Relaxed structures from a DFT study of Ru(EtCp)2 adsorbed on hydroxylated bixbyite Y2O3(111), with 3.1 bridging OH per nm²

They can include metastable forms and reference structures, such as a clean host or a free molecule. Learned potentials proposed many of the starting structures, and made any amorphous part.

A slab (C14H30O78RuY48), relaxed in r2SCAN+rVV10 with the first 49 atoms held:
171
Lattice="14.9658 0 0 -7.4829 12.9608 0 0 0 35" pbc="T T F"
H -1.825 3.313 5.002
H 5.525 9.718 5.001
H -3.696 12.884 5
H 0.259 6.599 5.153
H -1.896 9.438 5.152
H 1.629 9.884 5.155
O -1.912 3.443 5.949
O 5.454 9.578 5.948
O -3.539 12.895 5.947
O 0.044 6.606 6.089
O -1.782 9.615 6.089
O 1.737 9.692 6.09
O 3.625 6.319 6.573
O -3.821 6.657 6.573
O 0.195 12.936 6.573
O 10.947 0.073 6.771
O 9.253 3.142 6.771
O 2.075 3.438 6.77
O 5.58 3.372 6.772
O 7.615 6.438 6.772
O 9.425 9.44 6.77
Y -1.958 5.545 7.085
Y 3.656 8.487 7.086
Y -1.699 11.879 7.085
Y 3.739 2.058 7.239
Y 7.326 2.067 7.162
Y 11.31 2.204 7.24
Y 9.509 5.306 7.162
Y 5.612 5.577 7.162
Y 7.397 8.688 7.24
Y 1.765 5.472 7.426
Y -0.001 8.637 7.362
Y -3.624 8.691 7.426
Y 1.857 11.748 7.427
Y 0.221 2.395 7.503
Y -5.519 11.567 7.505
Y 5.295 11.95 7.504
O 1.839 0.818 7.775
O 13.335 1.179 7.775
O 7.274 10.954 7.776
O 5.481 0.798 8.087
O 11.531 4.343 8.086
O -0.264 4.528 8.118
O 5.435 7.81 8.087
O 3.69 10.464 8.118
O -3.429 10.92 8.118
O -1.657 7.545 8.301
O 1.773 7.75 8.301
O -0.12 10.617 8.302
O 7.572 2.318 9.307
O 5.706 5.241 9.308
O 9.174 5.399 9.309
O 11.027 1.928 9.477
O 3.64 2.443 9.477
O 7.782 8.582 9.48
O 2.047 5.153 9.641
O -4.037 8.607 9.646
O 1.994 12.152 9.645
O 0.227 2.145 9.733
O -5.736 11.684 9.736
O 5.504 12.079 9.736
Y 2.101 0.945 10.112
Y 13.092 1.341 10.111
Y 7.252 10.664 10.113
Y 5.618 1.343 10.188
Y 10.993 4.19 10.188
Y 5.845 7.421 10.187
Y 0.006 4.319 10.319
Y -3.736 10.792 10.327
Y 3.729 10.799 10.331
Y 7.484 4.319 10.361
Y 9.13 1.217 10.486
Y 3.974 4.439 10.485
Y 1.88 7.293 10.53
Y 9.349 7.296 10.491
Y -2.102 7.688 10.538
Y 0.225 10.939 10.538
O -0.224 6.481 10.903
O 1.971 9.52 10.912
O -1.75 9.908 10.916
O 4.025 0.026 11.011
O 12.93 3.469 11.008
O 5.49 9.457 11.014
O 7.189 0.07 11.185
O 11.316 6.187 11.192
O 3.954 6.698 11.179
O 5.785 3.23 11.394
O 9.275 3.397 11.395
O 7.394 6.333 11.398
O 13.179 0.865 12.355
O 1.64 1.111 12.354
O 7.62 10.982 12.353
O 0.274 4.114 12.526
O -4.044 10.664 12.534
O 3.764 11.125 12.548
O 9.54 0.839 12.583
O 3.434 4.285 12.588
O 9.485 7.837 12.595
O 1.655 7.445 12.819
O -1.843 7.797 12.843
O 0.199 10.666 12.836
Y -0.194 6.231 13.136
Y -1.76 3.151 13.21
Y 2.156 9.648 13.164
Y 5.619 9.85 13.22
Y -1.959 10.022 13.167
Y -3.867 12.904 13.216
Y 7.479 12.958 13.288
Y 3.668 6.427 13.401
Y -3.73 6.579 13.424
Y 0.088 12.91 13.425
Y 9.357 3.052 13.544
Y 5.452 3.327 13.545
Y 7.651 6.573 13.548
Y 11.308 0.145 13.585
Y 1.95 3.083 13.577
Y 9.181 9.731 13.569
O 7.35 2.201 13.927
O -2.052 5.193 13.876
O 9.402 5.265 13.943
O 5.716 5.496 13.924
O 4.008 8.563 13.888
O -1.949 12.157 13.877
O 3.808 1.971 14.104
O 11.357 2.318 14.11
O 7.285 8.673 14.102
O -0.05 2.035 14.569
O 5.742 11.896 14.572
O -5.701 11.984 14.567
O 1.855 5.245 14.688
O -3.875 8.762 14.696
O 2.004 12.041 14.706
H -1.105 8.207 15.049
H 1.585 7.803 15.219
H -0.291 2.041 15.499
H 5.866 11.695 15.503
H -5.574 12.186 15.497
H 1.72 5.437 15.621
H 1.854 11.796 15.623
C -0.407 8.742 15.687
H -3.765 8.758 15.651
C 1.012 8.531 15.779
H 11.288 5.347 16.242
H -1.258 5.043 16.395
H -2.887 6.932 16.376
H 3.468 10.217 16.367
C -0.754 9.767 16.623
C 1.546 9.422 16.77
H -1.74 10.176 16.786
C -3.102 5.998 16.902
H 3.483 8.596 16.986
C 2.996 9.565 17.115
C -1.797 5.327 17.304
C 0.444 10.182 17.283
Ru 0.092 8.056 17.681
H -2.022 4.394 17.837
H 1.111 5.298 17.767
H 11.242 6.237 17.768
H 0.501 10.94 18.05
C -0.911 6.161 18.177
C 0.507 6.01 18.311
C 3.247 10.116 18.511
H 2.867 11.135 18.616
H 4.315 10.14 18.731
C -1.307 7.179 19.104
C 0.979 6.915 19.309
H -2.314 7.537 19.253
H 2.755 9.499 19.265
H 2.001 7.022 19.637
C -0.148 7.643 19.8
H -0.129 8.404 20.565

A slab (C14H30O78RuY48), relaxed in r2SCAN+rVV10 with the first 49 atoms held:
171
Lattice="14.9658 0 0 -7.4829 12.9608 0 0 0 35" pbc="T T F"
H -1.825 3.313 5.002
H 5.525 9.718 5.001
H -3.696 12.884 5
H 0.259 6.599 5.153
H -1.896 9.438 5.152
H 1.629 9.884 5.155
O -1.912 3.443 5.949
O 5.454 9.578 5.948
O -3.539 12.895 5.947
O 0.044 6.606 6.089
O -1.782 9.615 6.089
O 1.737 9.692 6.09
O 3.625 6.319 6.573
O -3.821 6.657 6.573
O 0.195 12.936 6.573
O 10.947 0.073 6.771
O 9.253 3.142 6.771
O 2.075 3.438 6.77
O 5.58 3.372 6.772
O 7.615 6.438 6.772
O 9.425 9.44 6.77
Y -1.958 5.545 7.085
Y 3.656 8.487 7.086
Y -1.699 11.879 7.085
Y 3.739 2.058 7.239
Y 7.326 2.067 7.162
Y 11.31 2.204 7.24
Y 9.509 5.306 7.162
Y 5.612 5.577 7.162
Y 7.397 8.688 7.24
Y 1.765 5.472 7.426
Y -0.001 8.637 7.362
Y -3.624 8.691 7.426
Y 1.857 11.748 7.427
Y 0.221 2.395 7.503
Y -5.519 11.567 7.505
Y 5.295 11.95 7.504
O 1.839 0.818 7.775
O 13.335 1.179 7.775
O 7.274 10.954 7.776
O 5.481 0.798 8.087
O 11.531 4.343 8.086
O -0.264 4.528 8.118
O 5.435 7.81 8.087
O 3.69 10.464 8.118
O -3.429 10.92 8.118
O -1.657 7.545 8.301
O 1.773 7.75 8.301
O -0.12 10.617 8.302
O 7.572 2.31 9.309
O 5.703 5.238 9.307
O 9.17 5.391 9.306
O 11.026 1.924 9.478
O 3.641 2.441 9.478
O 7.78 8.582 9.476
O 2.046 5.151 9.643
O -4.04 8.608 9.643
O 1.992 12.148 9.644
O 0.228 2.149 9.736
O -5.737 11.686 9.736
O 5.508 12.081 9.735
Y 2.1 0.948 10.114
Y 13.095 1.343 10.114
Y 7.254 10.664 10.113
Y 5.616 1.34 10.189
Y 10.989 4.184 10.185
Y 5.838 7.419 10.188
Y 0.003 4.326 10.329
Y -3.742 10.79 10.325
Y 3.736 10.802 10.323
Y 7.481 4.314 10.361
Y 9.13 1.212 10.488
Y 3.973 4.439 10.49
Y 1.881 7.288 10.532
Y 9.342 7.294 10.477
Y -2.1 7.683 10.537
Y 0.224 10.93 10.535
O -0.222 6.487 10.913
O 1.98 9.52 10.904
O -1.758 9.909 10.913
O 4.024 0.024 11.015
O 12.928 3.47 11.013
O 5.494 9.458 11.011
O 7.186 0.058 11.188
O 11.311 6.184 11.176
O 3.953 6.694 11.185
O 5.785 3.225 11.396
O 9.272 3.386 11.394
O 7.387 6.329 11.39
O 13.182 0.864 12.356
O 1.642 1.109 12.358
O 7.624 10.98 12.356
O 0.267 4.127 12.541
O -4.05 10.663 12.538
O 3.777 11.131 12.535
O 9.535 0.822 12.589
O 3.435 4.281 12.59
O 9.469 7.839 12.575
O 1.663 7.453 12.817
O -1.848 7.801 12.837
O 0.195 10.642 12.84
Y 2.19 9.644 13.14
Y -1.763 3.161 13.218
Y -0.192 6.256 13.17
Y 5.63 9.854 13.217
Y -1.989 10.01 13.156
Y -3.87 12.907 13.22
Y -7.483 12.959 13.293
Y 3.651 6.428 13.423
Y -3.753 6.566 13.396
Y 0.087 12.896 13.416
Y 9.351 3.043 13.544
Y 5.449 3.325 13.547
Y 7.638 6.569 13.542
Y 11.317 0.141 13.58
Y 1.948 3.091 13.585
Y 9.178 9.718 13.576
O 7.346 2.18 13.931
O -2.07 5.199 13.893
O 9.384 5.257 13.919
O 5.712 5.491 13.927
O 4.018 8.569 13.879
O -1.951 12.146 13.897
O 3.807 1.967 14.108
O 11.351 2.31 14.103
O 7.284 8.67 14.103
O -0.052 2.034 14.571
H 0.115 9.209 14.569
O 5.746 11.898 14.569
O -5.694 11.977 14.574
O 1.883 5.232 14.687
O -3.914 8.68 14.677
O 2.013 11.967 14.704
H -1.627 7.29 15.388
H -0.282 2.058 15.504
C 0.183 8.626 15.48
H 5.857 11.689 15.5
H -5.576 12.194 15.503
H 1.727 5.448 15.61
H -3.623 8.671 15.593
H 1.889 11.807 15.644
C -0.749 7.627 15.922
H -0.873 4.599 16.312
H -1.396 11.989 16.334
H 2.058 9.407 16.442
C 1.196 8.757 16.482
H -3.43 10.334 16.684
C -0.319 7.14 17.198
C -1.516 11.346 17.195
Ru -0.741 9.298 17.316
H 0.528 4.5 17.4
C -0.554 4.653 17.357
C -2.607 10.443 17.375
H -3.705 7.533 17.489
C 0.882 7.843 17.534
H -4.946 8.766 17.721
H -1.033 3.839 17.906
H -2.03 6.109 17.924
C -0.943 6.011 17.952
C -4.293 8.063 18.242
C -0.664 11.225 18.332
H 1.457 7.702 18.437
H 0.249 11.775 18.504
C -2.441 9.752 18.62
H 10.035 7.333 18.741
H -0.645 6.066 19.003
C -3.386 8.771 19.241
C -1.23 10.245 19.206
H -2.807 8.035 19.807
H -4.006 9.299 19.976
H -0.82 9.928 20.154

A slab (C14H30O78RuY48), relaxed in r2SCAN+rVV10 with the first 49 atoms held:
171
Lattice="14.9658 0 0 -7.4829 12.9608 0 0 0 35" pbc="T T F"
H -1.825 3.313 5.002
H 5.525 9.718 5.001
H -3.696 12.884 5
H 0.259 6.599 5.153
H -1.896 9.438 5.152
H 1.629 9.884 5.155
O -1.912 3.443 5.949
O 5.454 9.578 5.948
O -3.539 12.895 5.947
O 0.044 6.606 6.089
O -1.782 9.615 6.089
O 1.737 9.692 6.09
O 3.625 6.319 6.573
O -3.821 6.657 6.573
O 0.195 12.936 6.573
O 10.947 0.073 6.771
O 9.253 3.142 6.771
O 2.075 3.438 6.77
O 5.58 3.372 6.772
O 7.615 6.438 6.772
O 9.425 9.44 6.77
Y -1.958 5.545 7.085
Y 3.656 8.487 7.086
Y -1.699 11.879 7.085
Y 3.739 2.058 7.239
Y 7.326 2.067 7.162
Y 11.31 2.204 7.24
Y 9.509 5.306 7.162
Y 5.612 5.577 7.162
Y 7.397 8.688 7.24
Y 1.765 5.472 7.426
Y -0.001 8.637 7.362
Y -3.624 8.691 7.426
Y 1.857 11.748 7.427
Y 0.221 2.395 7.503
Y -5.519 11.567 7.505
Y 5.295 11.95 7.504
O 1.839 0.818 7.775
O 13.335 1.179 7.775
O 7.274 10.954 7.776
O 5.481 0.798 8.087
O 11.531 4.343 8.086
O -0.264 4.528 8.118
O 5.435 7.81 8.087
O 3.69 10.464 8.118
O -3.429 10.92 8.118
O -1.657 7.545 8.301
O 1.773 7.75 8.301
O -0.12 10.617 8.302
O 7.572 2.315 9.308
O 5.702 5.242 9.309
O 9.169 5.395 9.307
O 11.027 1.926 9.477
O 3.64 2.444 9.477
O 7.779 8.581 9.478
O 2.045 5.156 9.643
O -4.044 8.608 9.643
O 1.993 12.149 9.644
O 0.228 2.147 9.735
O -5.735 11.685 9.736
O 5.508 12.081 9.735
Y 2.101 0.945 10.113
Y 13.094 1.342 10.114
Y 7.256 10.663 10.112
Y 5.615 1.344 10.187
Y 10.991 4.188 10.188
Y 5.839 7.421 10.188
Y 0.006 4.321 10.324
Y -3.737 10.79 10.328
Y 3.735 10.802 10.324
Y 7.482 4.317 10.361
Y 9.132 1.215 10.484
Y 3.971 4.442 10.486
Y 1.874 7.298 10.536
Y 9.343 7.293 10.49
Y -2.112 7.683 10.531
Y 0.222 10.93 10.538
O -0.225 6.484 10.902
O 1.982 9.524 10.914
O -1.755 9.905 10.912
O 4.026 0.025 11.013
O 12.93 3.47 11.013
O 5.494 9.459 11.011
O 7.187 0.064 11.18
O 11.305 6.183 11.185
O 3.943 6.703 11.187
O 5.782 3.231 11.394
O 9.273 3.39 11.393
O 7.387 6.331 11.397
O 13.18 0.864 12.358
O 1.642 1.11 12.354
O 7.625 10.979 12.356
O 0.27 4.126 12.538
O -4.045 10.662 12.539
O 3.784 11.133 12.537
O 9.54 0.829 12.584
O 3.431 4.286 12.586
O 9.476 7.839 12.591
O 1.638 7.468 12.844
O -1.864 7.788 12.81
O 0.196 10.647 12.839
Y -0.221 6.245 13.137
Y -1.762 3.156 13.219
Y 2.188 9.676 13.159
Y 5.638 9.856 13.213
Y -1.976 9.996 13.169
Y -3.862 12.902 13.219
Y -7.481 12.958 13.29
Y 3.646 6.429 13.416
Y -3.74 6.579 13.422
Y 0.084 12.91 13.403
Y 9.354 3.052 13.544
Y 5.448 3.332 13.544
Y 7.641 6.573 13.549
Y 11.316 0.145 13.583
Y 1.951 3.085 13.58
Y 9.187 9.723 13.585
O 7.346 2.194 13.92
O -2.066 5.195 13.891
O 9.385 5.261 13.93
O 5.703 5.501 13.929
O 4.022 8.572 13.891
O -1.944 12.148 13.884
O 3.81 1.97 14.102
O 11.353 2.312 14.107
O 7.286 8.675 14.107
H 0.22 8.568 14.415
O -0.049 2.032 14.568
O 5.745 11.897 14.572
O -5.696 11.985 14.569
O 1.898 5.218 14.709
O -3.891 8.712 14.69
O 1.999 11.977 14.681
C -0.228 8.613 15.398
H -0.285 2.036 15.499
H 5.865 11.683 15.501
H -5.569 12.184 15.5
H 1.81 5.425 15.643
H -3.613 8.735 15.61
H 1.82 11.688 15.581
H -0.651 10.807 15.69
H -0.321 6.444 16.02
H 3.562 8.604 16.078
C -0.688 9.795 16.071
C -0.512 7.488 16.235
C 3.053 8.759 17.025
H 2.887 10.982 17.12
H -3.043 6.002 17.167
Ru 0.867 8.823 17.255
C -1.249 9.385 17.319
C -1.143 7.961 17.427
C 2.675 10.023 17.57
H 2.785 6.691 17.838
H -3.797 7.402 17.937
C 2.635 7.754 17.949
C -3.102 6.575 18.096
H -1.686 10.037 18.061
H 0.222 11.887 18.347
C -1.718 7.094 18.498
H 1.816 12.624 18.507
H -1.047 6.25 18.681
C 2.016 9.816 18.824
H 11.445 5.927 18.867
C 1.999 8.401 19.053
C 1.014 12.13 19.058
H -1.78 7.658 19.433
C 1.51 10.87 19.758
H 0.623 12.848 19.779
H 1.577 7.913 19.92
H 0.71 10.441 20.367
H 2.315 11.136 20.455

A slab (C14H30O78RuY48), relaxed in r2SCAN+rVV10 with the first 49 atoms held:
171
Lattice="14.9658 0 0 -7.4829 12.9608 0 0 0 35" pbc="T T F"
H -1.825 3.313 5.002
H 5.525 9.718 5.001
H -3.696 12.884 5
H 0.259 6.599 5.153
H -1.896 9.438 5.152
H 1.629 9.884 5.155
O -1.912 3.443 5.949
O 5.454 9.578 5.948
O -3.539 12.895 5.947
O 0.044 6.606 6.089
O -1.782 9.615 6.089
O 1.737 9.692 6.09
O 3.625 6.319 6.573
O -3.821 6.657 6.573
O 0.195 12.936 6.573
O 10.947 0.073 6.771
O 9.253 3.142 6.771
O 2.075 3.438 6.77
O 5.58 3.372 6.772
O 7.615 6.438 6.772
O 9.425 9.44 6.77
Y -1.958 5.545 7.085
Y 3.656 8.487 7.086
Y -1.699 11.879 7.085
Y 3.739 2.058 7.239
Y 7.326 2.067 7.162
Y 11.31 2.204 7.24
Y 9.509 5.306 7.162
Y 5.612 5.577 7.162
Y 7.397 8.688 7.24
Y 1.765 5.472 7.426
Y -0.001 8.637 7.362
Y -3.624 8.691 7.426
Y 1.857 11.748 7.427
Y 0.221 2.395 7.503
Y -5.519 11.567 7.505
Y 5.295 11.95 7.504
O 1.839 0.818 7.775
O 13.335 1.179 7.775
O 7.274 10.954 7.776
O 5.481 0.798 8.087
O 11.531 4.343 8.086
O -0.264 4.528 8.118
O 5.435 7.81 8.087
O 3.69 10.464 8.118
O -3.429 10.92 8.118
O -1.657 7.545 8.301
O 1.773 7.75 8.301
O -0.12 10.617 8.302
O 7.57 2.316 9.306
O 5.704 5.241 9.306
O 9.17 5.395 9.306
O 11.029 1.928 9.477
O 3.64 2.441 9.477
O 7.778 8.582 9.477
O 2.045 5.153 9.642
O -4.042 8.61 9.644
O 1.995 12.148 9.644
O 0.228 2.148 9.735
O -5.736 11.683 9.737
O 5.503 12.08 9.738
Y 2.101 0.944 10.112
Y 13.093 1.343 10.114
Y 7.252 10.664 10.114
Y 5.618 1.339 10.189
Y 10.991 4.189 10.187
Y 5.838 7.42 10.187
Y 0.005 4.321 10.324
Y -3.738 10.79 10.331
Y 3.731 10.798 10.332
Y 7.482 4.317 10.359
Y 9.13 1.217 10.481
Y 3.974 4.438 10.482
Y 1.88 7.288 10.532
Y 9.341 7.294 10.482
Y -2.113 7.69 10.531
Y 0.229 10.938 10.536
O -0.23 6.488 10.901
O 1.973 9.512 10.917
O -1.747 9.912 10.912
O 4.024 0.021 11.011
O 12.931 3.474 11.015
O 5.49 9.457 11.014
O 7.19 0.066 11.183
O 11.308 6.185 11.181
O 3.95 6.698 11.184
O 5.785 3.227 11.392
O 9.273 3.395 11.39
O 7.387 6.331 11.392
O 13.186 0.869 12.352
O 1.641 1.107 12.351
O 7.621 10.977 12.354
O 0.273 4.137 12.541
O -4.036 10.652 12.547
O 3.762 11.12 12.547
O 9.541 0.841 12.575
O 3.436 4.279 12.579
O 9.471 7.84 12.581
O 1.649 7.436 12.837
O -1.868 7.801 12.823
O 0.208 10.663 12.843
Y -0.222 6.258 13.127
Y -1.76 3.165 13.221
Y 2.158 9.634 13.162
Y 5.619 9.851 13.219
Y -1.942 10.02 13.162
Y -3.866 12.899 13.216
Y 7.481 12.957 13.286
Y 3.664 6.42 13.419
Y -3.754 6.572 13.413
Y 0.094 12.914 13.424
Y 9.356 3.051 13.541
Y 5.45 3.324 13.543
Y 7.641 6.572 13.543
Y 11.313 0.15 13.574
Y 1.955 3.083 13.572
Y 9.179 9.721 13.577
O 7.349 2.197 13.926
O -2.063 5.21 13.893
O 9.386 5.263 13.925
O 5.712 5.492 13.926
O 4.008 8.562 13.893
O -1.944 12.159 13.873
O 3.809 1.966 14.102
O 11.358 2.321 14.099
O 7.28 8.671 14.103
O -0.049 2.031 14.565
O 5.741 11.898 14.568
O -5.699 11.981 14.568
O 1.95 5.203 14.733
O -3.935 8.677 14.727
O 2.018 12.079 14.706
H -1.421 8.047 15.19
H -0.304 2.03 15.491
H 5.855 11.698 15.501
H -5.579 12.187 15.498
H 1.225 7.474 15.565
H 1.891 11.829 15.623
H 1.845 5.265 15.686
H -3.786 8.673 15.677
C -0.687 8.669 15.688
C 0.702 8.364 15.894
H 3.332 9.849 16.156
C -0.947 9.947 16.287
H -1.888 10.479 16.289
H -0.545 5.394 16.418
C 1.3 9.438 16.638
H 0.14 3.833 16.872
C 0.27 10.41 16.873
C 2.746 9.524 17.026
H 3.107 8.515 17.243
C -0.401 4.702 17.251
H 0.385 11.338 17.413
H -1.391 4.367 17.564
Ru -0.308 8.525 17.808
H 2.761 11.484 17.972
H 1.401 5.543 18.108
H -2.377 6.511 18.237
C 3.011 10.447 18.207
C 0.363 5.349 18.399
H 4.064 10.419 18.489
C -1.601 7.049 18.759
C -0.237 6.63 18.889
H 2.415 10.15 19.073
H 0.417 4.645 19.24
C -1.755 8.304 19.424
H -2.668 8.874 19.499
C 0.444 7.641 19.643
H 1.489 7.616 19.918
C -0.489 8.67 19.974
H -0.278 9.565 20.539
